Relaxed surfaces of Li4NiGa2 (R-3m)

Miller indices refer to the conventional cell with roughly a = 4.1 Å, c = 19.0 Å. A slab's termination, or an adsorbate's site, needn't be the most stable one. Unless it was free, the lattice is the bulk crystal's, which may come from another functional.

A (0001) slab (4 Ga, 8 Li and 2 Ni atoms), relaxed in r2SCAN:
14
Lattice="4.1443 0 0 -2.0721 3.5891 0 0 0 25.7686" pbc="T T F"
Li 0 0 6.985
Li 0 2.393 8.053
Ga 2.072 1.196 8.779
Ni 0 0 9.62
Ga 0 2.393 10.519
Li 2.072 1.196 11.294
Li 0 0 12.244
Li 0 2.393 13.524
Li 2.072 1.196 14.475
Ga 0 0 15.25
Ni 0 2.393 16.149
Ga 2.072 1.196 16.99
Li 0 0 17.715
Li 0 2.393 18.783
